Relaxed surfaces of Na6Si3Zn3S4Se8 (I-42m)

Miller indices refer to the conventional cell with roughly a = 7.4 Å, c = 18.6 Å. A slab's termination, or an adsorbate's site, needn't be the most stable one. Unless it was free, the lattice is the bulk crystal's, which may come from another functional.

A (110) slab (12 Na, 8 S, 16 Se, 6 Si and 6 Zn atoms), relaxed in r2SCAN+rVV10:
48
Lattice="10.4485 0 0 -5.2243 9.3475 0 0 0 25.2685" pbc="T T F"
Na 8.004 3.078 7.836
Na -2.656 9.322 7.947
Na 2.744 6.455 7.954
Se -0.033 7.619 8.11
Se 5.264 4.585 8.153
S -0.024 1.276 8.324
Si -0.049 6.216 9.942
Se 3.436 1.712 10.033
Se 6.957 1.698 10.023
Zn 0.042 3.001 10.015
Si 5.191 3.164 9.963
Se -1.778 4.751 10.025
Se 1.733 4.779 9.975
Zn 5.313 6.286 10.023
Zn 0.009 9.327 9.954
S 3.553 7.939 10.114
S -3.581 8.024 10.125
Si 5.164 9.342 10.054
S -0.057 1.363 11.705
Se -0.035 7.644 11.73
Se 5.211 4.561 11.773
Na 2.624 6.25 12.548
Na 2.577 0.012 12.616
Na 7.863 3.114 12.591
Na 7.801 0.012 12.653
Na 2.639 3.114 12.678
Na -2.6 6.25 12.721
Se -0.013 4.561 13.495
Se 5.189 7.644 13.539
S 5.167 1.363 13.564
S 1.643 8.024 15.143
Se 1.732 1.698 15.246
Se 8.66 1.712 15.236
Se 3.446 4.751 15.244
Zn 0.089 6.286 15.246
S -1.672 7.939 15.155
Si -0.06 9.342 15.215
Zn 5.266 3.001 15.253
Si -0.033 3.164 15.306
Se 6.957 4.779 15.294
Si 5.175 6.216 15.327
Zn 5.233 9.327 15.314
S 5.2 1.276 16.945
Se 0.039 4.585 17.116
Se 5.191 7.619 17.159
Na -2.481 6.455 17.315
Na 2.569 9.322 17.322
Na 2.78 3.078 17.432

A (100) slab (18 Na, 12 S, 24 Se, 9 Si and 9 Zn atoms), relaxed in r2SCAN+rVV10:
72
Lattice="7.3882 0 0 0 18.695 0 0 0 24.7354" pbc="T T F"
Se 1.319 4.77 7.292
Se 6.019 7.611 7.297
Se 1.37 11.084 7.297
Se 6.069 13.925 7.292
S 6.092 1.303 7.466
S 1.296 17.392 7.466
Zn 7.362 3.015 8.45
Zn 0 9.347 8.409
Zn 0.027 15.68 8.45
Si 7.367 6.192 8.483
Si 0.021 12.503 8.483
Si 0 0 8.555
Na 3.52 3.103 8.815
Na 3.868 15.592 8.815
Na 3.694 0 8.893
Na 3.716 6.24 8.865
Na 3.694 9.347 8.929
Na 3.672 12.455 8.865
S 1.196 1.38 9.733
S 6.192 17.315 9.733
Se 6.105 4.75 9.758
Se 1.233 7.65 9.773
Se 6.155 11.045 9.773
Se 1.283 13.945 9.758
Se 4.973 1.708 11.122
Se 2.415 16.987 11.122
Se 2.39 4.585 11.155
S 4.907 8.002 11.21
S 2.481 10.693 11.21
Se 4.998 14.11 11.155
Na 0 0 12.368
Zn 3.694 0 12.368
Na 0 3.114 12.368
Si 3.694 3.143 12.368
Na 0 6.25 12.368
Zn 3.694 6.323 12.368
Na 0 9.347 12.368
Si 3.694 9.347 12.368
Na 0 12.445 12.368
Zn 3.694 12.372 12.368
Na 0 15.581 12.368
Si 3.694 15.552 12.368
S 2.481 8.002 13.526
S 4.907 10.693 13.526
Se 2.415 1.708 13.613
Se 4.998 4.585 13.58
Se 2.39 14.11 13.58
Se 4.973 16.987 13.613
S 6.192 1.38 15.003
Se 1.283 4.75 14.977
Se 6.155 7.65 14.962
Se 1.233 11.045 14.962
Se 6.105 13.945 14.977
S 1.196 17.315 15.003
Na 3.694 0 15.843
Na 3.694 9.347 15.807
Na 3.868 3.103 15.92
Na 3.672 6.24 15.871
Na 3.716 12.455 15.871
Na 3.52 15.592 15.92
Si 0 0 16.18
Zn 0.027 3.015 16.285
Si 0.021 6.192 16.252
Zn 0 9.347 16.327
Si 7.367 12.503 16.252
Zn 7.362 15.68 16.285
S 1.296 1.303 17.269
S 6.092 17.392 17.269
Se 6.069 4.77 17.443
Se 1.37 7.611 17.438
Se 6.019 11.084 17.438
Se 1.319 13.925 17.443

A (103) slab (18 Na, 12 S, 24 Se, 9 Si and 9 Zn atoms), relaxed in r2SCAN+rVV10 with the first 34 atoms held:
72
Lattice="7.3882 0 0 -3.6941 14.4981 0 0 0 29.1192" pbc="T T F"
Se 1.264 3.966 11.694
Se 1.258 13.655 11.714
Zn 3.694 10.803 12.111
Na 0 1.198 12.182
Zn 3.694 1.25 12.244
Zn 0 6.027 12.178
Na 3.694 6.027 12.178
Na 0 10.856 12.173
Se -2.436 12.897 12.641
Se 1.264 8.088 12.662
S 4.881 3.241 12.765
S 2.508 1.428 14.295
Se -1.264 6.156 14.291
Se 2.436 10.973 14.264
Si 3.694 12.857 14.546
Na 0 3.203 14.56
Si 3.694 3.203 14.56
Si 0 8.047 14.573
Na 3.694 8.032 14.555
Na 0 12.872 14.564
Se 6.125 0.25 14.828
S 2.508 4.978 14.824
Se -1.258 9.931 14.855
S 4.881 3.164 16.354
Se 1.258 8.007 16.478
Se -2.431 12.816 16.457
Zn 0 0.379 16.941
Na 3.694 0.379 16.941
Na 0 5.208 16.937
Zn 3.694 5.156 16.875
Na 3.694 10.048 16.946
Zn 0 10.101 17.008
Se 1.264 2.44 17.425
Se 4.953 7.249 17.405
Na 4.095 1.74 7.548
Na 3.543 11.316 7.731
Se 2.031 4.381 7.887
Se 1.519 13.635 7.884
S 4.328 8.497 7.969
Zn 3.121 6.481 8.185
Se 6.567 2.309 9.056
Na -0.391 8.79 9.471
Se -1.309 11.826 9.481
Si 0.311 4.145 9.589
Si 0.129 13.561 9.666
Na 3.783 13.825 9.753
Se -1.156 5.903 9.945
Si 3.483 8.838 9.934
Se 2.603 1.034 9.986
Na 4.117 3.656 10.046
S 2.13 7.234 10.049
S 2.425 10.671 10.149
S 4.871 8.816 11.584
S 0.936 12.114 17.804
Na 4.05 2.735 18.971
Se 6.133 0.588 19.134
Se 2.455 5.337 19.11
Si 3.773 7.155 19.342
S -0.74 9.891 19.438
Si 0.209 2.315 19.464
S -2.047 13.134 19.49
Na 0.077 7.08 19.609
Si -0.299 11.984 19.565
Se 2.637 9.175 19.654
Na 2.847 12.344 19.86
Se -0.941 4.147 20.03
Zn 4.813 9.341 20.561
Zn -0.89 14.4 20.968
Se 1.911 2.059 21.159
Se 5.017 7.067 21.305
S 0.588 12.666 21.379
Na 3.855 4.392 21.57

A (101) slab (12 Na, 8 S, 16 Se, 6 Si and 6 Zn atoms), relaxed in r2SCAN+rVV10 with the first 18 atoms held:
48
Lattice="7.3882 0 0 -3.6941 10.051 0 0 0 28.606" pbc="T T F"
Se 1.258 2.196 11.984
S 2.508 5.647 12.005
Zn 0 0.101 12.51
Na 3.694 0.177 12.539
Se -1.264 4.862 13.032
S -2.508 8.152 12.995
Si 0 3.064 13.68
Na 3.694 3.085 13.689
Se 6.13 1.271 14.325
Se 1.264 8.022 14.281
Zn 0 5.978 14.832
Na 3.694 5.978 14.832
Se 2.436 0.634 15.339
Se 1.264 3.933 15.383
Si 0 8.892 15.984
Na 3.694 8.87 15.975
Se -1.264 7.093 16.631
S 4.881 3.804 16.669
Se 5.062 0.831 7.296
Na 3.363 6.198 7.49
Se 0.701 6.548 8.122
Zn 0.545 8.812 8.208
Se 2.475 3.448 8.38
Si 3.786 1.676 8.981
Na -0.069 0.88 9.117
Se -1.127 9.936 9.712
S 4.854 6.58 9.811
Na 0.079 4.343 9.967
Zn 3.678 4.546 10.257
Se 5.066 2.54 10.693
S 2.433 9.036 10.889
Na 0.043 7.297 10.957
Si 3.664 7.344 11.392
Na -0.117 1.777 17.055
Zn 3.591 1.88 17.082
Se 1.213 9.859 17.736
S 2.515 6.294 17.791
Na -0.014 4.66 18.029
Si 3.736 4.588 18.313
S 2.406 2.983 18.835
Se -2.457 9.388 19.111
Na 0.107 7.58 19.239
Zn 3.75 7.199 19.579
S 5.018 5.3 19.877
Si 3.106 10.003 20.228
Na 3.535 1.046 20.352
Se 6.258 2.015 20.407
Se 2.216 8.275 21.279

A (103) slab (18 Na, 12 S, 24 Se, 9 Si and 9 Zn atoms), relaxed in r2SCAN+rVV10 with the first 28 atoms held:
72
Lattice="7.3882 0 0 -3.6941 14.4981 0 0 0 29.0071" pbc="T T F"
S 4.881 8.812 12.07
Se 1.264 3.966 12.173
Se 1.258 13.655 12.194
Zn 3.694 10.803 12.591
Na 0 1.198 12.662
Zn 3.694 1.25 12.724
Zn 0 6.027 12.657
Na 3.694 6.027 12.657
Na 0 10.856 12.653
Se 1.264 8.088 13.141
Se -2.436 12.897 13.121
S 4.881 3.241 13.245
Se 2.436 10.973 14.744
S 2.508 1.428 14.775
Se -1.264 6.156 14.771
Na 0 3.203 15.039
Si 3.694 3.203 15.039
Na 3.694 8.032 15.035
Na 0 12.872 15.043
Si 3.694 12.857 15.026
Si 0 8.047 15.053
Se 6.125 0.25 15.308
S 2.508 4.978 15.304
Se -1.258 9.931 15.335
S 4.881 3.164 16.834
Se -2.431 12.816 16.937
Se 1.258 8.007 16.957
Zn 3.694 5.156 17.354
Se 4.682 4.943 6.792
Se 0.863 9.623 6.893
Na -0.139 6.973 7.269
Na 3.346 10.629 7.549
Zn 6.348 3.725 7.822
Na 3.414 2.04 7.882
Zn 0.306 11.455 8.113
Se 1.272 4.304 8.248
Se 1.27 13.746 8.298
Zn 4.275 6.513 8.547
S 5.002 8.756 8.553
Se 6.154 2.242 9.775
Se -1.24 11.828 9.948
Na 0.171 8.786 10.014
S 2.589 6.992 10.064
Si 0.091 4.062 10.231
Si 0.037 13.703 10.247
Si 3.738 8.798 10.298
Na 3.604 13.338 10.296
Se 2.423 1.069 10.508
Se -1.237 5.907 10.496
S 2.528 10.568 10.463
Na 3.817 3.787 10.623
Zn 0.009 0.292 17.449
Na 3.72 0.324 17.475
Zn -0.044 10.129 17.51
S 1.202 12.076 17.845
Se 1.185 2.476 17.874
Se 4.914 7.245 17.888
Na 3.54 10.271 17.878
Na -0.042 5.531 17.997
Si -0.427 2.43 19.395
S -1.236 10.467 19.506
Se 6.109 0.422 19.573
Se 2.499 5.115 19.554
Si 3.482 7.084 19.575
Si 0.121 12.19 19.755
S -1.063 13.943 19.909
Na 3.68 2.112 20.256
Na 4.022 12.463 20.45
Se 6.15 4.091 20.45
Se 3.075 8.775 20.8
Na 0.363 9.396 21.397
S 1.417 11.884 21.358

A (103) slab (30 Na, 20 S, 40 Se, 15 Si and 15 Zn atoms), relaxed in r2SCAN+rVV10 with the first 28 atoms held:
120
Lattice="7.3882 0 0 -3.6941 14.4981 0 0 0 38.5341" pbc="T T F"
S 4.881 3.164 16.834
Se -2.431 12.816 16.937
Se 1.258 8.007 16.957
Zn 0 0.379 17.421
Na 3.694 0.379 17.421
Na 0 5.208 17.416
Zn 3.694 5.156 17.354
Na 3.694 10.048 17.425
Zn 0 10.101 17.487
Se 1.264 2.44 17.905
Se 4.953 7.249 17.884
S 1.186 12.092 18.008
Se 6.125 0.509 19.534
Se 2.436 5.325 19.507
S -1.186 10.278 19.538
Si 0 2.399 19.816
Na 3.694 2.384 19.798
Na 0 7.224 19.807
Si 3.694 7.209 19.789
Si 0 12.053 19.803
Na 3.694 12.053 19.803
Se 6.13 4.284 20.098
Se 2.431 9.1 20.071
S -1.186 13.829 20.067
S 1.186 12.015 21.597
Se 1.258 2.36 21.721
Se 4.958 7.168 21.7
Zn 0 14.006 22.118
Se 4.749 5.1 6.758
Se 0.992 9.626 6.888
Na -0.268 7.078 6.96
Zn -0.977 3.838 7.749
Na 3.441 10.661 7.655
Na 3.45 2.204 7.87
Zn 0.349 11.491 8.023
Se 1.318 4.445 8.21
Se 1.31 13.778 8.179
Zn 4.432 6.543 8.643
S 5.13 8.803 8.641
Se 6.183 2.324 9.661
Na 0.418 8.699 9.824
Se -1.197 11.873 9.855
Si 0.072 13.761 10.121
Si 0.135 4.124 10.18
S 2.752 7.003 10.18
Na 3.664 13.388 10.213
Se 2.458 1.112 10.445
Si 3.887 8.818 10.4
Se -1.161 5.959 10.55
S 2.627 10.56 10.515
Na 3.891 3.852 10.689
Se 1.326 13.702 12.031
Se 1.295 3.947 12.115
S 5.009 8.871 12.202
Na -0.045 10.762 12.538
Zn 3.751 10.808 12.64
Na 0.073 1.153 12.662
Zn 3.748 1.211 12.708
Zn 0.117 6.021 12.744
Na 3.794 6.109 12.793
Se -2.375 12.908 13.1
S 4.947 3.211 13.237
Se 1.331 8.085 13.157
S 2.534 1.42 14.704
Se 2.451 10.992 14.711
Se -1.22 6.141 14.766
Si 3.724 3.194 15.031
Si 3.731 12.867 15.016
Si 0.029 8.059 15.058
Na 0.016 3.101 15.166
S 2.532 4.961 15.247
Na 3.709 8.014 15.157
Na 0.044 12.75 15.151
Se 6.138 0.24 15.256
Se -1.245 9.93 15.315
Zn 3.68 9.218 22.241
Zn 0.011 4.424 22.276
Na 3.754 4.431 22.333
Na 0.012 9.258 22.34
Na 3.669 14.03 22.273
Se 4.951 1.585 22.619
Se -2.422 11.253 22.734
S 1.172 6.427 22.763
Se -1.286 14.143 24.216
S 6.151 4.596 24.261
Se 2.419 9.339 24.341
Si 3.67 1.525 24.526
Si -0.04 6.354 24.546
Na 0.012 1.484 24.707
Si 3.687 11.225 24.658
Se 2.405 3.419 24.811
Na 3.62 6.585 24.757
S -1.197 8.133 24.846
Na -0.071 11.364 24.801
Se 2.383 13.074 24.872
Se 4.931 1.464 26.416
S 1.118 6.227 26.35
Se -2.511 11.232 26.612
Zn 3.667 3.443 26.933
Zn -0.031 8.179 26.903
Na -0.07 3.538 26.994
Zn 3.534 13.333 27.069
S 1.119 0.766 27.382
Se 4.838 5.629 27.395
Se 1.174 10.317 27.432
Na -0.266 13.529 27.597
Na 3.646 8.745 27.694
Si 3.249 5.558 28.932
Se 2.391 3.552 29.07
Se -1.204 8.195 29.127
Si -0.251 10.178 29.116
S 2.369 13.683 29.082
Si 0.064 0.888 29.304
S 6.293 2.651 29.475
Na 0.006 5.257 29.845
Se 2.45 7.195 30.039
Na 4.013 1.223 30.114
Se -0.666 11.869 30.343
S 1.389 0.535 30.876
Na 4.016 12.55 30.897

A (316) slab (36 Na, 24 S, 48 Se, 18 Si and 18 Zn atoms), relaxed in r2SCAN+rVV10 with the first 54 atoms held:
144
Lattice="14.9613 0 0 -0.3674 18.2449 0 0 0 26.0423" pbc="T T F"
Na 6.504 5.269 11.148
Na 13.801 14.392 11.148
Na 14.049 2.226 11.152
Na 13.93 8.304 11.155
Na 6.385 11.348 11.152
Na 6.266 17.427 11.155
Se 5.919 2.269 11.682
S 5.662 8.399 11.694
Se 5.659 14.448 11.658
Se 3.51 5.223 11.876
S 3.393 11.175 11.879
Se 3.243 17.396 11.855
Zn 11.013 12.133 12.034
Si 3.782 2.959 12.097
Zn 11.245 5.965 12.139
Si 3.648 9.049 12.087
Si 3.515 15.139 12.076
Zn 10.945 18.171 12.087
S 8.791 12.95 12.226
Se 9.003 0.75 12.346
Se 8.905 6.817 12.36
S 11.71 3.671 12.547
Se 11.488 9.715 12.45
Se 11.383 15.775 12.466
Na 1.031 0.671 13.018
Na 8.458 3.706 13.025
Na 0.912 6.75 13.021
Na 8.328 9.794 13.018
Na 0.793 12.829 13.025
Na 8.209 15.872 13.021
Se 0.187 9.85 13.527
S 0.189 3.802 13.563
Se 0.078 15.916 13.551
Se 12.998 0.625 13.745
S 12.881 6.577 13.748
Se 12.731 12.798 13.724
Zn 5.541 7.535 13.904
Si 13.004 10.541 13.945
Zn 5.772 1.367 14.008
Si 13.137 4.451 13.956
Zn 5.473 13.573 13.956
Si 12.903 16.606 13.966
S 3.318 8.352 14.095
Se 3.433 2.219 14.229
Se 3.163 14.397 14.215
Se 6.016 5.117 14.319
Se 5.91 11.177 14.336
S 5.87 17.318 14.417
Na 10.401 2.152 14.89
Na 2.855 5.196 14.887
Na 10.282 8.231 14.894
Na 2.736 11.274 14.89
Na 10.152 14.318 14.887
Na 2.617 17.353 14.894
Na 2.473 8.685 7.146
Na 5.24 0.118 7.605
Na 5.278 12.504 7.567
Se 5.114 15.447 7.558
Na 2.583 2.455 7.657
S 5.14 2.926 7.656
Se 14.582 8.215 7.74
Na 2.41 14.753 7.708
Se 14.35 14.259 7.837
Se 2.325 5.482 7.892
Se 5.006 9.69 7.916
Se 2.125 11.555 7.874
S 14.733 1.97 7.978
S 1.854 17.585 8.006
Si 0.431 6.422 8.553
Zn 7.011 8.853 8.615
Si 0.225 12.445 8.583
Si 0.506 0.261 8.698
Se 7.99 0.261 8.722
Zn 6.961 2.512 8.708
Se 7.673 6.524 8.735
Zn 6.923 14.848 8.825
S 7.764 12.644 8.866
Na 4.513 7.149 9.329
Na 11.618 10.236 9.325
Na 11.395 16.13 9.331
Na 11.668 3.94 9.377
Se 11.561 0.839 9.779
Se 11.392 6.847 9.785
S 11.196 13.022 9.841
Se 8.889 3.554 9.852
Se 8.873 9.681 9.928
S 8.769 15.634 9.999
Si 9.351 1.343 10.153
Zn 1.907 4.501 10.2
Si 9.205 7.426 10.173
Zn 1.945 10.559 10.173
Si 9.139 13.538 10.203
Zn 1.602 16.658 10.237
Se 14.543 5.372 10.319
S 14.325 17.489 10.331
Se 14.452 11.331 10.352
Se 1.958 14.288 10.619
Se 2.184 2.145 10.656
S 2.2 8.279 10.68
Se 9.649 5.211 15.37
Se 9.541 11.351 15.373
S 9.288 17.438 15.369
S 7.401 1.942 15.646
Se 7.238 8.139 15.614
Se 7.145 14.226 15.661
Zn 0.015 3.092 15.832
Si 7.521 5.878 15.849
Si 7.294 18.06 15.82
Zn -0.04 9.181 15.899
Si 7.411 11.967 15.87
Zn -0.175 15.226 15.919
S 12.775 3.819 15.96
Se 12.628 9.896 16.101
Se 12.488 15.957 16.114
Se 0.498 0.642 16.228
Se 0.439 6.738 16.213
S 0.375 12.893 16.249
Na 5.04 3.413 16.682
Na 4.858 9.586 16.767
Na 4.759 15.731 16.767
Na 12.182 6.568 16.889
Na 12.182 12.828 16.941
Na 12.409 0.596 16.956
Si 2.003 13.868 17.083
Si 2.201 1.65 17.217
Si 2.153 7.74 17.188
Zn 9.067 16.226 17.342
Zn 9.36 3.928 17.412
Zn 9.232 9.984 17.36
S 1.586 15.859 17.38
Se 1.755 3.778 17.499
Se 1.753 9.879 17.489
S 3.782 13.034 17.479
Se 4.097 0.725 17.632
Se 4.042 6.818 17.59
S 6.956 17.264 17.79
Se 7.17 5.006 17.954
S 10.166 8.171 18.048
Se 7.074 11.118 17.985
Se 10.387 2.123 18.306
Se 10.113 14.461 18.319
Na 7.689 1.585 18.632
Na 7.656 7.701 18.733
Na 7.479 13.838 18.743

A (215) slab (30 Na, 20 S, 40 Se, 15 Si and 15 Zn atoms), relaxed in r2SCAN+rVV10 with the first 47 atoms held:
120
Lattice="14.9613 0 0 -5.8401 13.7744 0 0 0 27.616" pbc="T T F"
Zn 11.313 0.435 11.54
S 11.71 4.207 11.489
Na 0.912 7.322 11.54
Se 0.187 10.461 11.621
Se 9.003 1.286 11.686
Si -1.958 11.203 11.941
Na 8.458 4.307 11.957
Se 5.91 11.886 12.242
S -2.08 7.249 12.284
Zn 5.541 8.22 12.308
Na 1.031 1.299 12.362
S 3.318 9.055 12.387
S 0.189 4.474 12.477
Si -1.824 5.171 12.778
Na 2.736 12.058 12.778
Se 6.016 5.88 13.048
Se 12.998 1.352 13.089
Zn 5.772 2.122 13.249
Na 10.282 9.043 13.195
Se 9.567 12.173 13.297
Se 3.433 2.996 13.352
Na 2.855 6.035 13.6
Si 7.43 12.913 13.615
Se 7.259 9.107 13.892
Na 10.401 3.02 14.016
Zn 0 9.907 14.016
S 0.397 13.679 13.965
Se 9.675 6.16 14.097
Se -2.309 10.759 14.162
Na 2.985 0.005 14.433
Si 7.531 6.902 14.417
Se 0.437 7.584 14.718
S 7.409 2.948 14.76
Zn 0.068 3.918 14.784
Na 4.679 10.771 14.838
S 12.807 4.753 14.863
S 9.678 0.172 14.953
Si 7.664 0.869 15.254
Na -2.736 7.756 15.254
Se 0.543 1.578 15.524
Se 1.685 10.824 15.565
Na 4.809 4.741 15.671
Zn 9.421 11.595 15.724
Se 4.094 7.871 15.773
Se 7.081 12.469 15.828
Na 12.344 1.733 16.076
Si 1.958 8.611 16.091
Na 2.338 12.026 7.094
Se -0.275 10.946 7.61
Na -0.2 7.854 7.828
Se 8.96 9.738 7.764
Na -3.009 10.323 7.829
Se 7.927 0.837 7.917
Se 11.687 7.085 8.338
Na 11.777 4.049 8.437
Se -0.463 5.107 8.575
Si 9.773 8.074 8.826
Se 11.472 1.13 9.137
Se 9.043 4.071 9.138
Na 6.152 12.111 9.084
S 2.256 8.227 9.182
Zn 1.207 10.322 9.279
Na -0.166 13.724 9.332
Si 9.246 1.834 9.4
Zn 1.535 4.511 9.47
Na 6.386 5.553 9.641
S 3.368 11.352 9.725
Na -0.821 2.247 9.805
Se 2.314 2.22 9.79
S 8.717 13.181 9.845
S 5.742 8.691 10.026
Si 3.716 9.322 10.27
Zn -4.311 12.49 10.476
Se 3.465 5.519 10.58
Zn 11.345 6.369 10.723
Se -3.506 10.156 10.678
Se 8.99 7.349 10.771
Na 8.195 10.444 10.757
Se 5.941 2.641 10.856
Si 3.8 3.327 11.101
Se -2.244 13.383 11.452
Na -0.744 12.384 16.204
Se 1.819 4.709 16.467
Zn 9.56 5.712 16.464
S 9.83 9.416 16.52
Se 4.184 1.723 16.678
Se 7.267 6.445 16.69
Si 2.039 2.487 16.96
Na 6.825 9.465 16.966
Se 10.057 3.386 17.187
Na -0.587 6.333 17.184
Zn 3.732 13.539 17.241
S -3.954 12.488 17.326
S 7.341 0.473 17.373
S -1.658 9.877 17.481
Si -3.725 10.39 17.761
Na 7.074 3.302 17.864
Na 14.396 0.322 17.985
Si 11.733 4.531 18.046
Se 11.337 6.694 18.008
Se 4.232 11.154 18.055
Zn 3.89 7.473 18.186
Se 1.565 8.232 18.364
Zn 3.6 0.426 18.621
Se -1.34 3.718 18.643
Na 1.331 11.503 18.576
S 4.451 5.15 18.765
Se 11.243 0.704 18.885
Si 5.879 12.347 18.908
Se 1.668 1.927 19.205
Na 8.907 7.942 19.311
Na 1.715 4.913 19.357
Si 6.101 6.214 19.432
Se 7.771 11.514 19.518
S 5.672 8.224 19.58
Zn -1.844 10.841 19.57
S -4.004 10.038 19.871
S 7.804 5.346 20.029
Se -1.029 12.9 20.209
Na -4.45 12.727 20.265

A (102) slab (24 Na, 16 S, 32 Se, 12 Si and 12 Zn atoms), relaxed in r2SCAN+rVV10 with the first 32 atoms held:
96
Lattice="7.3882 0 0 0 23.8295 0 0 0 25.7787" pbc="T T F"
S 6.202 1.792 11.345
Si 0 0 11.44
Na 3.694 0 11.44
Se 1.264 9.798 11.378
Zn 0 11.915 11.44
Na 3.694 11.915 11.44
Se 1.264 14.031 11.502
S 6.202 22.037 11.536
Se 2.431 20.99 12.294
Se 4.953 5.091 12.359
Na 0 7.184 12.41
Na 0 19.099 12.41
Si 3.694 19.081 12.395
Zn 3.694 7.248 12.46
Se 2.436 17.178 12.496
S 4.881 9.303 12.572
S 1.186 0.321 13.206
Zn 0 2.376 13.318
Se 6.13 16.276 13.283
Na 3.694 2.44 13.369
Se 1.258 4.533 13.419
Si 0 14.373 13.383
Na 3.694 14.355 13.369
Se 6.125 12.464 13.485
S 2.508 11.416 14.243
Na 0 9.624 14.338
Si 3.694 9.624 14.338
Se 4.958 19.423 14.276
Na 0 21.539 14.338
Zn 3.694 21.539 14.338
S 2.508 7.832 14.434
Se 4.958 23.655 14.401
S 1.042 4.871 7.319
Na 3.385 6.133 7.327
Se 5.92 20.77 7.333
Se 6.335 17.011 7.425
Se 1.388 9.122 7.581
Na 3.818 18.428 7.628
Na 1.6 2.266 7.984
Zn 0.491 6.849 7.997
Si 7.04 18.994 7.962
Se 4.471 0.013 8.329
Na 0.224 13.687 8.392
S 2.741 12.425 8.533
S 2.514 15.988 8.523
Se 5.093 4.337 8.677
Si 3.417 14.222 9.072
Zn 6.302 22.492 9.132
Se 1.425 19.211 9.205
Se 6.162 11.388 9.343
Na 2.843 21.666 9.253
Zn 4.717 2.061 9.421
Si 0.082 9.498 9.409
Se 6.136 7.652 9.523
Na 3.688 9.298 9.476
S 0.953 23.647 9.536
Na 0.157 4.52 10.204
Na 0.104 16.59 10.274
Se 2.459 6.623 10.391
S 4.959 14.577 10.408
Si 3.747 4.724 10.484
Zn 3.77 16.661 10.489
Se 4.988 18.754 10.529
Se 2.571 2.774 10.667
Se 6.265 6.85 15.112
Si 0.053 4.9 15.294
Se 1.294 14.7 15.25
Zn 0.076 16.792 15.29
Se 6.153 3.001 15.387
S 1.265 18.877 15.37
Na 3.798 16.864 15.504
Na 3.851 5.104 15.574
S 4.648 9.807 16.242
Na 7.382 0.326 16.302
Se 2.442 1.972 16.256
Si 3.776 0.126 16.37
Zn 1.023 7.563 16.357
Se 2.468 22.066 16.436
Na 6.537 11.788 16.526
Zn 2.608 10.961 16.647
Se 5.119 14.243 16.574
Si 7.111 19.232 16.707
Se 1.399 5.288 17.102
S 6.435 21.028 17.246
S 6.208 17.466 17.256
Se 0.777 9.611 17.449
Na 3.918 19.767 17.387
Zn 4.186 2.775 17.781
Na 5.294 7.358 17.795
Si 3.345 14.46 17.817
Se 5.082 0.502 18.197
Na 0.124 15.026 18.15
Se 2.226 12.684 18.446
Se 2.64 16.443 18.354
Na 7.079 3.491 18.452
S 4.736 4.753 18.459
